Relaxed structures: P-3m1 AgScSe2(0001) on P41212 TeO2(110)

4 cells of AgScSe2(0001) on 1 of TeO2(110), with [01-10] along [1-10]; the film is strained by +0.4% and −2.2% in the plane and +0.9% along its normal. The learned potential PET-MAD placed the film on the substrate, for up to three pairs of terminations. DFT then relaxed up to 6 Å on each side of the interface, with the rest of the substrate held and the rest of the film rigid, and the same atoms of each slab alone.

The interface (16 Ag, 48 O, 16 Sc, 32 Se and 24 Te atoms), relaxed in r2SCAN+rVV10:
136
Lattice="6.7541 0 0 0 7.6001 0 0 0 60.48" pbc="T T F"
O 4.801 0.999 6.714
Te 0.072 0.448 7.178
Te 3.284 1.982 7.182
O 2.216 0.449 7.447
O 0.128 1.951 8.29
O 6.411 6.646 8.315
O 3.731 2.397 8.993
O 2.911 5.323 9.056
O 5.436 4.394 9.801
O 1.33 3.455 10.143
Te 3.364 4.003 10.219
Te 6.614 5.776 10.312
Te 0.114 2.041 10.417
Te 3.362 7.571 10.507
O 1.271 0.549 10.586
O 5.359 7.1 10.868
O 3.705 1.386 11.732
O 2.868 6.176 11.717
O 6.356 5.154 12.351
O 0.426 2.323 12.492
O 4.713 3.311 13.358
O 2.041 4.289 13.358
Te 0 3.8 13.611
Te 3.531 1.9 13.765
Te 3.223 5.7 13.765
Te 0 0 13.919
O 4.713 0.489 14.172
O 2.041 7.111 14.172
O 0.407 1.411 15.101
O 6.347 6.189 15.101
O 3.784 2.389 15.806
O 2.97 5.211 15.806
O 1.336 3.311 16.735
O 5.418 4.289 16.735
Te 3.377 3.8 16.988
Te 0.154 1.9 17.142
Te 6.6 5.7 17.142
Te 3.377 0 17.296
O 1.336 0.489 17.549
O 5.418 7.111 17.549
O 3.784 1.411 18.478
O 2.97 6.189 18.478
O 0.407 2.389 19.183
O 6.347 5.211 19.183
O 4.713 3.311 20.112
O 2.041 4.289 20.112
Te 0 3.8 20.365
Te 3.531 1.9 20.519
Te 3.223 5.7 20.519
Te 0 0 20.674
O 4.713 0.489 20.927
O 2.041 7.111 20.927
O 6.295 6.178 21.82
O 0.445 1.375 21.894
O 3.802 2.37 22.588
O 2.985 5.193 22.558
O 1.307 3.331 23.573
O 5.444 4.343 23.624
Te 3.379 3.797 23.76
Te 0.068 1.952 23.905
Te 6.616 5.805 23.894
Te 3.288 0.043 24.218
O 5.357 7.169 24.305
O 1.232 0.579 24.52
O 2.888 6.068 25.265
O 3.713 1.2 25.595
O 6.647 2.509 25.959
O 6.724 5.624 25.965
O 4.567 4.203 26.408
O 1.951 3.966 26.788
Ag 5.665 0.418 26.92
Te 6.562 4.071 27.045
Te 3.216 5.312 27.13
Ag 2.451 1.55 27.408
Se 4.411 0.279 29.297
Se 0.951 2.157 29.436
Se 0.957 5.988 29.41
Se 4.28 4.074 29.517
Sc 2.12 0.267 30.887
Sc 5.472 2.133 30.95
Sc 5.481 5.992 30.937
Sc 2.052 4.091 30.974
Se 6.627 0.271 32.483
Se 3.237 2.154 32.481
Se 6.589 4.066 32.49
Se 3.238 6.001 32.491
Ag 2.104 0.278 34.248
Ag 5.481 2.178 34.248
Ag 2.104 4.077 34.248
Ag 5.481 5.978 34.248
Se 4.348 0.277 36.023
Se 0.971 2.177 36.023
Se 4.348 4.077 36.023
Se 0.971 5.977 36.023
Sc 2.105 0.276 37.573
Sc 5.482 2.176 37.573
Sc 2.105 4.076 37.573
Sc 5.482 5.976 37.573
Se 6.615 0.276 39.123
Se 3.238 2.176 39.123
Se 6.615 4.077 39.123
Se 3.238 5.976 39.123
Ag 2.104 0.278 40.899
Ag 5.481 2.178 40.899
Ag 2.104 4.077 40.899
Ag 5.481 5.978 40.899
Se 4.348 0.277 42.674
Se 0.971 2.177 42.674
Se 4.348 4.077 42.674
Se 0.971 5.977 42.674
Sc 2.105 0.276 44.224
Sc 5.482 2.176 44.224
Sc 2.105 4.076 44.224
Sc 5.482 5.976 44.224
Se 6.615 0.276 45.774
Se 3.238 2.176 45.774
Se 6.615 4.077 45.774
Se 3.238 5.976 45.774
Ag 2.104 0.278 47.55
Ag 5.481 2.178 47.55
Ag 2.104 4.077 47.55
Ag 5.481 5.978 47.55
Se 0.977 2.178 49.293
Se 0.977 5.978 49.293
Se 4.36 0.278 49.36
Se 4.36 4.078 49.36
Sc 2.077 0.279 50.821
Sc 2.077 4.079 50.821
Sc 5.546 2.181 50.897
Sc 5.546 5.981 50.897
Se 6.583 0.28 52.423
Se 3.298 2.183 52.413
Se 6.583 4.08 52.423
Se 3.298 5.983 52.413
Ag 2.065 0.29 53.761
Ag 2.065 4.09 53.761

The strained slab of P-3m1 AgScSe2(0001) alone (16 Ag, 16 Sc and 32 Se atoms), relaxed in r2SCAN+rVV10:
64
Lattice="6.7541 0 0 0 7.6001 0 0 0 40.32" pbc="T T F"
Ag 6.592 0.265 7.435
Ag 3.214 2.24 7.44
Se 4.247 0.154 8.479
Se 0.869 2.353 8.479
Se 4.398 4.204 8.523
Se 1.02 5.902 8.523
Sc 2.026 0.297 10
Sc 5.404 2.21 10.002
Sc 2.17 4.138 10.082
Sc 5.546 5.968 10.083
Se 6.596 0.324 11.573
Se 3.219 2.181 11.572
Se 6.618 4.071 11.613
Se 3.241 6.035 11.613
Ag 2.101 0.302 13.359
Ag 5.478 2.202 13.359
Ag 2.101 4.102 13.359
Ag 5.478 6.002 13.359
Se 4.345 0.301 15.134
Se 0.968 2.201 15.134
Se 4.345 4.101 15.134
Se 0.968 6.001 15.134
Sc 2.102 0.301 16.684
Sc 5.479 2.201 16.684
Sc 2.102 4.101 16.684
Sc 5.479 6.001 16.684
Se 6.612 0.301 18.234
Se 3.235 2.201 18.234
Se 6.612 4.101 18.234
Se 3.235 6.001 18.234
Ag 2.101 0.302 20.01
Ag 5.478 2.202 20.01
Ag 2.101 4.102 20.01
Ag 5.478 6.002 20.01
Se 4.345 0.301 21.785
Se 0.968 2.201 21.785
Se 4.345 4.101 21.785
Se 0.968 6.001 21.785
Sc 2.102 0.301 23.335
Sc 5.479 2.201 23.335
Sc 2.102 4.101 23.335
Sc 5.479 6.001 23.335
Se 6.612 0.301 24.885
Se 3.235 2.201 24.885
Se 6.612 4.101 24.885
Se 3.235 6.001 24.885
Ag 2.101 0.302 26.661
Ag 5.478 2.202 26.661
Ag 2.101 4.102 26.661
Ag 5.478 6.002 26.661
Se 0.974 2.203 28.404
Se 0.974 6.003 28.404
Se 4.357 0.302 28.471
Se 4.357 4.102 28.471
Sc 2.074 0.303 29.932
Sc 2.074 4.103 29.932
Sc 5.543 2.205 30.008
Sc 5.543 6.005 30.008
Se 6.58 0.304 31.534
Se 3.295 2.208 31.524
Se 6.58 4.104 31.534
Se 3.295 6.008 31.524
Ag 2.062 0.314 32.873
Ag 2.062 4.114 32.873

The interface (16 Ag, 48 O, 16 Sc, 32 Se and 24 Te atoms), relaxed in r2SCAN+rVV10:
136
Lattice="6.7541 0 0 0 7.6001 0 0 0 64" pbc="T T F"
O 5.139 2.938 7.534
Te 3.637 2.231 8.23
Te 6.246 7.58 8.339
O 4.346 0.399 8.536
O 6.204 6.059 9.406
O 0.322 1.213 9.457
O 3.799 2.478 10.139
O 2.92 5.314 10.243
O 1.272 3.252 11.012
O 5.357 4.215 11.264
Te 3.271 3.938 11.39
Te 0.089 1.886 11.53
Te 6.542 5.653 11.487
Te 3.306 7.555 11.66
O 5.351 7.076 11.889
O 1.258 0.441 11.96
O 3.745 1.356 12.879
O 2.918 6.146 12.877
O 0.411 2.395 13.544
O 6.377 5.246 13.587
O 4.713 3.311 14.501
O 2.041 4.289 14.501
Te 0 3.8 14.754
Te 3.531 1.9 14.908
Te 3.223 5.7 14.908
Te 0 0 15.062
O 4.713 0.489 15.316
O 2.041 7.111 15.316
O 0.407 1.411 16.244
O 6.347 6.189 16.244
O 3.784 2.389 16.95
O 2.97 5.211 16.95
O 1.336 3.311 17.878
O 5.418 4.289 17.878
Te 3.377 3.8 18.131
Te 0.154 1.9 18.285
Te 6.6 5.7 18.285
Te 3.377 0 18.44
O 1.336 0.489 18.693
O 5.418 7.111 18.693
O 3.784 1.411 19.621
O 2.97 6.189 19.621
O 0.407 2.389 20.327
O 6.347 5.211 20.327
O 4.713 3.311 21.255
O 2.041 4.289 21.255
Te 0 3.8 21.508
Te 3.531 1.9 21.662
Te 3.223 5.7 21.662
Te 0 0 21.817
O 4.713 0.489 22.07
O 2.041 7.111 22.07
O 0.377 1.457 22.965
O 6.362 6.219 23.055
O 3.81 2.352 23.698
O 2.974 5.164 23.702
O 5.458 4.263 24.553
O 1.384 3.271 24.692
Te 3.438 3.768 24.9
Te 0.223 1.825 25.043
Te 6.632 5.672 25.034
Te 3.494 0.146 25.199
O 1.41 0.392 25.24
O 5.494 7.051 25.583
O 3.807 1.51 26.353
O 2.999 6.296 26.471
O 0.6 2.167 27.12
O 6.252 4.859 27.101
O 2.244 4.307 28.052
Te 0.409 3.667 28.172
Te 2.859 6.139 28.369
O 1.253 6.917 28.636
Ag 0.031 7.084 30.494
Ag 0.08 3.165 30.71
Se 4.639 3.211 32.042
Se 1.345 5.115 32.04
Se 4.67 7.013 31.98
Se 1.35 1.312 32.058
Sc 3.596 1.306 33.549
Sc 3.587 5.116 33.543
Sc 0.142 7.009 33.574
Sc 0.167 3.212 33.664
Se 2.444 3.212 35.118
Se 2.423 7.011 35.081
Se 5.794 1.299 35.159
Se 5.793 5.123 35.156
Ag 3.55 1.31 36.894
Ag 0.173 3.21 36.894
Ag 3.55 5.11 36.894
Ag 0.173 7.01 36.894
Se 1.307 1.309 38.67
Se 4.684 3.209 38.67
Se 1.307 5.109 38.67
Se 4.684 7.009 38.67
Sc 3.55 1.309 40.219
Sc 0.173 3.209 40.219
Sc 3.55 5.109 40.219
Sc 0.173 7.009 40.219
Se 5.794 1.309 41.77
Se 2.417 3.209 41.77
Se 5.794 5.109 41.77
Se 2.417 7.009 41.77
Ag 3.55 1.31 43.545
Ag 0.173 3.21 43.545
Ag 3.55 5.11 43.545
Ag 0.173 7.01 43.545
Se 1.307 1.309 45.321
Se 4.684 3.209 45.321
Se 1.307 5.109 45.321
Se 4.684 7.009 45.321
Sc 3.55 1.309 46.871
Sc 0.173 3.209 46.871
Sc 3.55 5.109 46.871
Sc 0.173 7.009 46.871
Se 5.794 1.309 48.421
Se 2.417 3.209 48.421
Se 5.794 5.109 48.421
Se 2.417 7.009 48.421
Ag 3.55 1.31 50.197
Ag 0.173 3.21 50.197
Ag 3.55 5.11 50.197
Ag 0.173 7.01 50.197
Se 4.677 3.211 51.939
Se 4.677 7.011 51.939
Se 1.294 1.31 52.007
Se 1.294 5.11 52.007
Sc 3.577 1.312 53.467
Sc 0.109 3.214 53.544
Sc 3.577 5.112 53.467
Sc 0.109 7.014 53.544
Se 5.826 1.312 55.07
Se 2.356 3.215 55.06
Se 5.826 5.112 55.07
Se 2.356 7.016 55.06
Ag 3.589 1.322 56.408
Ag 3.589 5.122 56.408
